Relaxed point defects in MgMo3S4 (P1)

Each is one defect in a periodic cell, named by the atoms that it adds and removes. Nearby atoms may have rearranged, and its site needn't be the most stable one. Unless it was free, the lattice is the bulk crystal's, which may come from another functional.

One S vacancy (Mg8Mo24S31), relaxed in r2SCAN+rVV10:
63
Lattice="5.1952 6.0303 6.7094 -6.4209 -6.9122 6.3629 0.2994 -14.1607 12.6537" pbc="T T T"
Mo -1.47 -2.865 2.832
S 1.833 0.403 4.708
Mo -2.736 -3.887 4.902
S -1.565 -1.685 5.034
Mo 3.073 2.586 5.027
Mg 0.494 -1.042 6.409
S 3.685 1.956 7.434
S 1.11 -5.771 7.705
S -2.355 -7.843 8.039
S -5.528 -8.968 8.583
S 0.24 -2.532 8.694
Mo -3.335 -5.547 9.01
Mo -1.323 -9.926 9.119
Mo 2.498 0.865 9.249
Mo -2.144 -3.325 9.277
Mg -0.254 -7.238 9.444
Mo 1.014 -4.63 9.919
Mo -3.535 -8.773 10.036
Mo 2.244 -2.325 10.202
S -1.363 -5.335 10.46
S 4.466 1.12 10.734
S 1.976 -6.665 11.031
Mo -2.581 -10.954 11.192
S -1.401 -8.745 11.325
S 1.236 -0.024 11.271
Mo 3.202 -4.496 11.367
S -2.176 -2.101 11.518
S -4.744 -9.903 11.857
S 1.03 -3.444 12.027
Mg 0.64 -8.164 12.768
Mg -0.178 -1.511 12.951
S -1.98 -11.595 13.568
S 3.829 -5.114 13.736
S 1.26 -12.841 14.046
Mo -4.106 -10.519 14.228
S 0.511 -6.196 14.257
S -2.191 -14.979 14.394
Mo 1.706 -4.026 14.402
S -2.973 -8.327 14.583
S -5.366 -16.058 14.914
S 0.402 -9.57 15.088
Mo -3.18 -12.683 15.368
Mo 2.635 -6.196 15.539
Mo -1.956 -10.378 15.666
Mg -0.1 -14.313 15.78
Mg -0.889 -7.664 15.969
Mo 1.166 -11.706 16.259
Mo -3.381 -15.877 16.387
Mo 2.41 -9.4 16.532
Mo 0.416 -5.054 16.467
S -1.211 -12.43 16.835
S 4.616 -5.948 16.994
S 1.377 -7.091 17.563
S -2.054 -9.193 17.862
S -4.576 -17.018 18.206
S 1.216 -10.527 18.366
Mg 0 -8.591 19.263
Mo -3.964 -17.6 20.565
S 0.678 -13.296 20.612
Mo 1.868 -11.13 20.755
S -2.834 -15.413 20.894
Mg -0.747 -14.785 22.297
Mo 0.574 -12.158 22.815
